Relaxed surfaces of Nb6ReAu (Pm-3)

Miller indices refer to the conventional cell with roughly a = 5.2 Å. A slab's termination, or an adsorbate's site, needn't be the most stable one. Unless it was free, the lattice is the bulk crystal's, which may come from another functional.

A (100) slab (3 Au, 18 Nb and 3 Re atoms), relaxed in r2SCAN with the first 8 atoms held:
24
Lattice="5.1919 0 0 0 5.1919 0 0 0 29.0257" pbc="T T F"
Nb 1.266 0 12.582
Nb 3.926 0 12.582
Au 2.596 2.596 12.582
Nb 0 2.596 13.912
Re 0 0 15.178
Nb 2.596 1.266 15.178
Nb 2.596 3.926 15.178
Nb 0 2.596 16.444
Au 2.596 2.596 7.493
Nb 1.288 0 7.578
Nb 3.904 0 7.578
Nb 0 2.596 8.629
Re 0 0 10.005
Nb 2.596 1.262 10.019
Nb 2.596 3.93 10.019
Nb 0 2.596 11.264
Nb 1.267 0 17.764
Nb 3.925 0 17.764
Au 2.596 2.596 17.763
Nb 0 2.596 19.106
Re 0 0 20.344
Nb 2.596 1.28 20.338
Nb 2.596 3.912 20.338
Nb 0 2.596 21.516

A (100) slab (6 Au, 36 Nb and 6 Re atoms), relaxed in r2SCAN with the first 18 atoms held:
48
Lattice="5.1919 0 0 0 10.3838 0 0 0 30.3557" pbc="T T F"
Nb 2.596 0 12.582
Nb 2.596 5.192 12.582
Re 0 0 13.848
Nb 1.266 2.596 13.848
Nb 3.926 2.596 13.848
Re 0 5.192 13.848
Nb 1.266 7.788 13.848
Nb 3.926 7.788 13.848
Nb 2.596 0 15.114
Nb 2.596 5.192 15.114
Nb 0 1.266 16.444
Au 2.596 2.596 16.444
Nb 0 3.926 16.444
Nb 0 6.458 16.444
Au 2.596 7.788 16.444
Nb 0 9.118 16.444
Nb 2.596 0 17.774
Nb 2.596 5.192 17.774
Nb 2.596 0 7.511
Re 0 0 8.673
Nb 1.262 2.517 8.712
Nb 3.93 2.517 8.712
Nb 1.262 7.867 8.712
Nb 3.93 7.867 8.712
Re 0 5.192 8.923
Nb 2.596 5.192 9.708
Nb 2.596 0 9.95
Nb 0 1.262 11.281
Au 2.596 2.602 11.253
Nb 0 3.919 11.26
Nb 0 6.465 11.26
Au 2.596 7.781 11.253
Nb 0 9.122 11.281
Re 0 0 19.011
Nb 1.264 2.572 19.034
Nb 3.928 2.572 19.034
Re 0 5.192 19.037
Nb 1.264 7.812 19.034
Nb 3.928 7.812 19.034
Nb 2.596 5.192 20.308
Nb 2.596 0 20.476
Nb 0 1.296 21.449
Nb 0 9.088 21.449
Au 2.596 2.628 21.612
Nb 0 3.962 21.571
Nb 0 6.422 21.571
Au 2.596 7.756 21.612
Nb 2.596 5.192 22.781

A (210) slab (10 Au, 60 Nb and 10 Re atoms), relaxed in r2SCAN:
80
Lattice="10.3838 0 0 0 11.6094 0 0 0 26.3894" pbc="T T F"
Re 0 11.533 7.848
Nb 5.192 4.828 8.23
Nb 0 4.891 8.173
Nb 2.443 0.543 8.48
Nb 7.941 0.543 8.48
Au 2.594 3.507 8.557
Au 7.79 3.507 8.557
Nb 2.62 6.42 8.608
Nb 7.763 6.42 8.608
Nb 3.857 9.247 8.645
Nb 6.526 9.247 8.645
Nb 1.294 9.212 8.685
Nb 9.089 9.212 8.685
Nb 0 2.426 9.169
Nb 5.192 2.385 9.19
Re 5.192 7.004 9.635
Re 0 6.933 9.683
Nb 5.192 0.033 10.166
Nb 0 0.074 10.318
Nb 2.574 1.704 10.845
Nb 7.81 1.704 10.845
Nb 1.264 4.652 10.888
Nb 3.924 4.676 10.873
Nb 6.46 4.676 10.873
Nb 9.12 4.652 10.888
Nb 2.607 7.534 10.873
Nb 7.777 7.534 10.873
Au 2.593 10.446 10.9
Au 7.79 10.446 10.9
Nb 5.192 9.272 11.438
Nb 0 9.237 11.544
Re 5.192 2.342 11.947
Re 0 2.349 12.051
Nb 0 6.986 12.647
Nb 5.192 7.008 12.616
Nb 2.594 2.884 13.148
Nb 7.789 2.884 13.148
Nb 3.931 0.007 13.162
Nb 6.453 0.007 13.162
Au 2.596 5.805 13.195
Au 7.788 5.805 13.195
Nb 2.598 8.725 13.241
Nb 7.786 8.725 13.241
Nb 1.261 11.602 13.228
Nb 9.123 11.602 13.228
Nb 5.192 4.623 13.742
Nb 0 4.601 13.773
Re 5.192 9.261 14.338
Re 0 9.267 14.442
Nb 5.192 2.373 14.845
Nb 0 2.337 14.951
Au 2.598 1.164 15.489
Au 7.785 1.164 15.489
Nb 2.585 4.075 15.517
Nb 7.799 4.075 15.517
Nb 1.268 6.934 15.517
Nb 9.116 6.934 15.517
Nb 3.928 6.957 15.501
Nb 6.456 6.957 15.501
Nb 2.618 9.905 15.545
Nb 7.766 9.905 15.545
Nb 5.192 11.535 16.072
Nb 0 11.577 16.223
Re 5.192 4.677 16.706
Re 0 4.605 16.754
Nb 0 9.224 17.199
Nb 5.192 9.183 17.22
Nb 1.335 2.362 17.744
Nb 3.897 2.397 17.705
Nb 6.486 2.397 17.705
Nb 9.049 2.362 17.744
Nb 2.572 5.19 17.782
Nb 7.812 5.19 17.782
Au 2.598 8.103 17.832
Au 7.786 8.103 17.832
Nb 2.749 11.067 17.909
Nb 7.635 11.067 17.909
Nb 5.192 6.718 18.216
Nb 0 6.781 18.159
Re 5.192 0.076 18.541

A (111) slab (8 Au, 48 Nb and 8 Re atoms), relaxed in r2SCAN:
64
Lattice="7.3424 0 0 0 12.7175 0 0 0 26.7701" pbc="T T F"
Re 7.319 0.028 7.87
Nb 3.02 0.534 8.269
Nb 5.513 2.308 8.27
Nb 2.704 3.384 8.325
Nb 6.673 6.94 8.342
Nb 1.573 8.73 8.336
Nb 6.261 9.951 8.287
Au 0.028 4.27 8.898
Au 3.638 10.578 8.935
Nb 5.51 0.041 9.629
Nb 0.925 1.543 9.623
Nb 4.549 4.705 9.606
Nb 1.849 6.429 9.631
Nb 4.672 7.935 9.634
Nb 0.855 11.146 9.632
Re 3.676 2.132 10.458
Re 7.339 8.481 10.485
Nb 6.386 2.682 11.148
Nb 1.839 4.229 11.129
Nb 6.442 5.828 11.13
Nb 2.74 9.001 11.137
Nb 2.781 12.24 11.135
Nb 5.507 10.552 11.153
Au 7.339 0 11.91
Au 3.675 6.357 11.875
Nb 4.58 0.52 12.624
Nb 1.823 2.144 12.62
Nb 4.604 3.707 12.609
Nb 0.9 6.867 12.612
Nb 5.506 8.496 12.62
Nb 0.942 10.066 12.624
Re 0.001 4.239 13.385
Re 3.67 10.598 13.385
Nb 6.433 1.6 14.146
Nb 2.73 4.771 14.146
Nb 1.848 12.693 14.15
Nb 5.508 6.341 14.15
Nb 2.771 7.97 14.158
Nb 6.41 11.13 14.161
Au 3.675 2.12 14.861
Au 7.339 8.48 14.896
Nb 0.891 2.598 15.636
Nb 5.507 4.285 15.618
Nb 0.931 5.836 15.634
Nb 4.571 9.009 15.641
Nb 1.832 10.608 15.641
Nb 4.628 12.155 15.622
Re 3.674 6.356 16.285
Re 7.338 12.706 16.312
Nb 2.746 0.576 17.147
Nb 5.504 2.078 17.141
Nb 2.816 3.691 17.138
Nb 6.341 6.902 17.136
Nb 1.822 8.408 17.139
Nb 6.464 10.132 17.164
Au 0.033 4.259 17.835
Au 3.643 10.567 17.872
Nb 2.099 6.107 18.435
Nb 4.341 7.897 18.429
Nb 0.967 11.453 18.446
Nb 0.652 1.586 18.501
Nb 4.753 4.886 18.483
Nb 5.501 12.529 18.5
Re 3.695 2.092 18.9

A (110) slab (3 Au, 18 Nb and 3 Re atoms), relaxed in r2SCAN with the first 8 atoms held:
24
Lattice="5.1919 0 0 0 7.3424 0 0 0 24.8984" pbc="T T F"
Nb 0 4.612 11.061
Nb 2.596 6.447 11.106
Re 0 0 12.002
Au 2.596 3.671 12.002
Nb 2.596 0.895 12.897
Nb 0 2.731 12.942
Nb 1.266 5.507 13.837
Nb 3.926 5.507 13.837
Nb 0 1.249 7.6
Nb 2.596 2.867 7.55
Au 2.596 0.123 8.372
Re 0 3.548 8.436
Nb 2.596 4.574 9.197
Nb 0 6.479 9.283
Nb 1.269 1.825 10.24
Nb 3.923 1.825 10.24
Nb 2.596 2.791 14.717
Nb 0 0.934 14.769
Re 0 3.789 15.714
Au 2.596 7.301 15.811
Nb 0 6.276 16.523
Nb 2.596 4.569 16.57
Nb 1.317 1.976 17.265
Nb 3.875 1.976 17.265

A (201) slab (10 Au, 60 Nb and 10 Re atoms), relaxed in r2SCAN:
80
Lattice="5.1919 0 0 0 23.2188 0 0 0 26.3894" pbc="T T F"
Au 2.596 1.293 7.527
Nb 2.596 8.229 8.083
Nb 2.596 19.787 8.069
Nb 0 0.693 8.562
Nb 0 6.659 8.586
Nb 0 12.277 8.636
Nb 0 18.161 8.564
Nb 1.228 3.531 8.703
Nb 3.964 3.531 8.703
Re 0 9.236 8.717
Re 0 20.72 8.703
Nb 1.228 15.024 8.781
Nb 3.964 15.024 8.781
Nb 2.596 21.93 9.1
Nb 2.596 10.351 9.151
Au 2.596 5.865 9.578
Au 2.596 17.413 9.581
Nb 2.596 12.775 10.206
Nb 2.596 1.149 10.279
Nb 0 22.672 10.764
Re 0 2.322 10.869
Nb 0 5.306 10.898
Nb 1.27 8.149 10.946
Nb 3.921 8.149 10.946
Nb 0 11.112 10.851
Nb 0 16.891 10.928
Nb 1.27 19.714 10.921
Nb 3.922 19.714 10.921
Re 0 13.932 10.979
Nb 2.596 3.473 11.417
Nb 2.596 15.072 11.466
Au 2.596 22.051 11.995
Au 2.596 10.478 12.051
Nb 2.596 5.835 12.595
Nb 2.596 17.441 12.621
Nb 1.272 1.154 13.148
Nb 3.92 1.154 13.148
Nb 0 4.036 13.155
Re 0 6.966 13.195
Nb 0 9.896 13.235
Nb 1.272 12.777 13.241
Nb 3.92 12.777 13.241
Nb 0 15.663 13.228
Re 0 18.575 13.195
Nb 0 21.487 13.161
Nb 2.596 8.096 13.794
Nb 2.596 19.709 13.769
Au 2.596 3.454 14.339
Au 2.596 15.099 14.394
Nb 2.596 22.078 14.923
Nb 2.596 10.459 14.973
Re 0 -0.001 15.41
Nb 1.27 5.783 15.444
Nb 3.921 5.783 15.444
Nb 0 2.819 15.539
Nb 0 8.626 15.492
Re 0 11.609 15.52
Nb 1.27 17.436 15.468
Nb 3.922 17.436 15.468
Nb 0 20.259 15.461
Nb 0 14.478 15.625
Nb 2.596 12.782 16.111
Nb 2.596 1.157 16.183
Au 2.596 8.066 16.811
Au 2.596 19.737 16.809
Nb 2.596 3.58 17.239
Nb 2.596 15.22 17.289
Nb 1.228 22.126 17.608
Nb 3.964 22.126 17.608
Re 0 4.695 17.672
Nb 1.228 10.4 17.687
Nb 3.964 10.4 17.687
Re 0 16.43 17.686
Nb 0 1.654 17.753
Nb 0 7.273 17.804
Nb 0 13.238 17.827
Nb 0 18.989 17.826
Nb 2.596 5.702 18.306
Nb 2.596 17.363 18.32
Au 2.596 12.638 18.862

A (211) slab (5 Au, 30 Nb and 5 Re atoms), relaxed in r2SCAN:
40
Lattice="7.3424 0 0 0 8.9926 0 0 0 24.3442" pbc="T T F"
Nb 6.114 6.771 7.546
Nb 0.939 2.46 7.686
Nb 1.885 7.999 7.931
Au 3.676 1.446 8.014
Nb 5.56 3.649 7.977
Re 3.783 5.967 8.21
Nb 6.513 0.787 8.516
Nb 0.802 5.297 8.475
Nb 2.723 3.814 9.474
Nb 4.601 8.287 9.555
Nb 1.836 0.684 10.032
Nb 5.538 5.192 10.046
Re 0.031 2.996 10.081
Au 7.329 7.489 10.082
Nb 4.634 2.261 10.584
Nb 2.777 6.784 10.603
Nb 6.405 0.763 11.628
Nb 0.902 5.223 11.66
Nb 1.852 2.224 12.121
Re 3.671 0 12.172
Au 3.671 4.496 12.172
Nb 5.49 6.769 12.223
Nb 6.44 3.77 12.684
Nb 0.937 8.229 12.716
Nb 4.565 2.208 13.742
Nb 2.709 6.731 13.761
Au 0.014 1.504 14.262
Nb 1.805 3.8 14.298
Re 7.311 5.997 14.263
Nb 5.506 8.309 14.312
Nb 2.742 0.706 14.789
Nb 4.62 5.179 14.871
Nb 0.829 8.206 15.828
Nb 6.54 3.696 15.869
Re 3.56 3.026 16.134
Au 3.667 7.547 16.33
Nb 5.458 0.994 16.413
Nb 1.782 5.344 16.367
Nb 6.403 6.533 16.658
Nb 1.228 2.222 16.799

A (312) slab (8 Au, 48 Nb and 8 Re atoms), relaxed in r2SCAN:
64
Lattice="8.9926 0 0 -2.9975 11.2157 0 0 0 25.2382" pbc="T T F"
Nb 4.843 9.284 7.61
Nb 1.186 1.176 7.814
Nb 3.825 5.569 7.821
Au -1.591 7.957 7.894
Re 2.756 7.915 7.956
Nb 2.268 10.828 7.964
Nb 0.729 6.152 8.066
Nb -0.61 3.468 8.266
Nb 5.095 2.675 8.745
Nb 6.838 5.305 8.864
Au 7.499 0.853 8.958
Nb 2.244 3.697 9.014
Nb 0.731 9.225 9.101
Re 3.162 0.836 9.237
Nb -2.336 10.237 9.521
Nb 5.233 7.353 9.585
Nb 2.194 6.538 10.211
Nb 3.749 9.399 10.25
Nb 0.796 2.058 10.518
Re 0.003 4.784 10.569
Au 4.479 4.771 10.553
Nb -0.708 7.574 10.557
Nb 5.266 0.245 10.9
Nb 6.736 2.967 10.885
Nb 3.774 2.195 11.614
Nb -0.756 10.608 11.556
Nb 8.207 0.364 11.895
Nb 6.751 6.01 11.906
Au 1.508 8.828 11.929
Re 6.016 8.807 11.907
Nb 2.235 4.233 12.279
Nb 3.778 7.026 12.32
Nb -0.78 3.389 12.918
Nb 0.763 6.181 12.959
Au 1.49 1.586 13.309
Re 5.974 1.608 13.331
Nb 5.239 4.404 13.332
Nb 3.783 10.051 13.344
Nb -0.776 8.219 13.625
Nb 0.756 11.023 13.683
Nb -2.269 10.17 14.338
Nb 5.255 7.448 14.353
Nb 3.706 2.84 14.681
Au -1.482 5.643 14.686
Re 2.994 5.631 14.669
Nb 2.201 8.356 14.72
Nb 8.242 1.016 14.988
Nb 0.803 3.877 15.027
Nb 5.334 0.178 15.717
Nb 6.758 3.061 15.653
Re -0.165 9.579 16.001
Nb 2.266 1.189 16.137
Nb 0.753 6.717 16.224
Au 4.492 9.561 16.28
Nb 5.152 5.109 16.374
Nb 6.896 7.74 16.494
Nb 3.608 6.947 16.972
Nb 2.268 4.263 17.172
Re 0.241 2.5 17.282
Au 4.588 2.458 17.344
Nb -2.268 10.803 17.274
Nb -0.827 4.846 17.418
Nb 1.811 9.238 17.424
Nb 7.147 1.131 17.628

A (321) slab (8 Au, 48 Nb and 8 Re atoms), relaxed in r2SCAN:
64
Lattice="8.9926 0 0 2.9975 11.2157 0 0 0 25.1698" pbc="T T F"
Nb 3.564 1.585 7.555
Nb 8.067 10.163 7.67
Nb 1.154 0.238 7.821
Au 1.368 3.247 7.8
Nb 8.061 4.957 8.043
Nb 2.446 5.874 7.991
Re 6.064 3.167 8.147
Nb 6.721 7.858 8.156
Nb 3.642 8.492 8.812
Nb 5.27 5.901 8.86
Au 10.539 10.377 9.012
Nb 9.714 7.49 9.056
Re 5.943 10.357 9.14
Nb 8.295 1.924 9.158
Nb 5.236 1.023 9.443
Nb 3.765 3.853 9.472
Nb 2.225 1.754 10.188
Nb 9.666 4.602 10.186
Nb 8.251 9.216 10.443
Nb 6.795 3.557 10.511
Re 2.976 6.408 10.529
Au 7.485 6.413 10.531
Nb 5.222 8.202 10.841
Nb 3.764 11.003 10.831
Nb 11.207 8.985 11.509
Nb 6.767 0.559 11.555
Au 4.499 2.407 11.902
Re 9.021 2.37 11.915
Nb 5.24 5.227 11.941
Nb 6.788 10.814 11.892
Nb 2.222 4.204 12.218
Nb 9.75 7.041 12.204
Nb 8.235 4.976 12.966
Nb 6.77 7.813 12.952
Nb 3.753 6.79 13.228
Nb 2.204 1.203 13.278
Au 4.494 9.61 13.268
Re 8.964 9.647 13.255
Nb 8.221 0.242 13.615
Nb 6.779 3.032 13.661
Nb 5.229 1.014 14.339
Nb 3.77 3.815 14.328
Au 1.508 5.604 14.638
Re 6.017 5.609 14.641
Nb 9.735 2.801 14.727
Nb 11.19 8.46 14.658
Nb 8.32 7.415 14.984
Nb 6.767 10.263 14.982
Nb 5.228 8.164 15.698
Nb 3.757 10.994 15.727
Re 3.05 1.66 16.03
Nb 9.69 10.092 16.012
Nb 8.271 4.526 16.114
Au 7.447 1.64 16.158
Nb 3.722 6.116 16.309
Nb 5.351 3.525 16.358
Nb 2.271 4.159 17.013
Re 2.929 8.849 17.023
Nb 9.925 7.06 17.126
Nb 6.547 6.143 17.178
Nb 4.841 0.563 17.349
Au 7.625 8.77 17.37
Nb 0.926 1.854 17.5
Nb 5.429 10.432 17.615

A (221) slab (12 Au, 72 Nb and 12 Re atoms), relaxed in r2SCAN:
96
Lattice="11.6094 0 0 -4.6438 13.9313 0 0 0 25.2064" pbc="T T F"
Nb 1.99 1.32 7.501
Nb 7.536 1.46 7.67
Re 4.492 1.762 7.809
Nb -3.7 12.297 8.083
Nb 3.375 4.156 8.22
Nb -1.454 4.991 8.183
Nb 10.558 0.82 8.357
Au 5.725 5.857 8.376
Nb 7.808 7.813 8.403
Au 3.588 12.807 8.376
Nb 1.077 11.304 8.533
Nb 1.156 6.042 8.823
Nb -1.247 13.085 8.768
Nb 0.684 3.09 9.046
Nb 6.379 3.096 9.084
Nb 4.441 10.069 9.093
Re 9.257 2.904 9.216
Nb -1.675 10.071 9.195
Re 7.105 10.121 9.289
Nb 5.751 0.006 9.552
Nb 3.359 6.918 9.577
Au -1.166 7.381 9.83
Nb 3.434 2.2 10.031
Nb 8.139 5.683 9.993
Nb 1.166 9.176 9.981
Au 1.172 0.391 10.099
Nb 5.825 12.605 10.057
Nb 5.764 7.793 10.416
Nb 8.142 0.771 10.519
Nb -0.56 4.595 10.844
Nb 5.166 4.63 10.854
Re 2.294 4.656 10.883
Nb -2.829 11.607 10.943
Re 0.002 11.612 10.917
Nb 2.933 11.602 10.866
Nb 8.084 8.486 11.318
Nb 10.44 1.486 11.383
Au 5.815 1.924 11.74
Nb 8.102 3.714 11.694
Nb 1.106 7.185 11.694
Au 3.461 8.924 11.693
Nb 3.516 0.158 11.779
Nb 5.795 10.699 11.752
Nb 1.19 2.327 12.201
Nb -1.133 9.278 12.161
Nb 4.032 6.205 12.534
Re 6.945 6.204 12.539
Nb -1.763 6.244 12.599
Nb 1.763 13.105 12.607
Nb -4.032 13.144 12.672
Re 4.664 13.145 12.667
Nb 3.454 3.091 13.005
Nb 1.133 10.071 13.045
Nb 1.128 5.259 13.428
Nb 8.151 1.704 13.512
Au 10.439 3.494 13.466
Nb 5.814 8.65 13.454
Au -3.461 10.425 13.514
Nb -1.106 12.164 13.513
Nb 5.813 3.932 13.824
Nb 3.525 10.863 13.888
Re 2.35 0.762 14.323
Re -0.002 7.737 14.289
Nb 2.829 7.742 14.263
Nb 8.676 7.747 14.34
Nb 5.204 0.823 14.362
Nb 11.087 0.788 14.352
Nb 8.111 4.647 14.688
Nb 5.845 11.556 14.79
Au 3.472 5.027 15.108
Nb 5.785 6.744 15.149
Nb 1.21 3.217 15.176
Nb -1.166 10.173 15.226
Nb 3.47 13.666 15.214
Au 1.166 11.968 15.376
Nb -3.359 12.431 15.63
Nb -1.107 5.411 15.654
Re 4.504 9.228 15.918
Re 6.996 2.513 15.99
Nb 1.675 9.278 16.011
Nb 9.875 2.321 16.122
Nb 7.168 9.28 16.113
Nb 3.96 2.328 16.16
Nb 1.247 6.264 16.438
Nb -1.156 13.307 16.384
Nb -1.077 8.045 16.673
Nb 5.695 4.598 16.849
Au 8.022 6.542 16.831
Nb 3.801 11.536 16.804
Au 5.885 13.492 16.83
Nb 6.097 0.427 17.024
Nb 1.269 1.261 16.986
Nb 3.7 7.052 17.123
Re 0.152 3.656 17.398
Nb 8.718 3.957 17.536
Nb 2.654 4.097 17.705
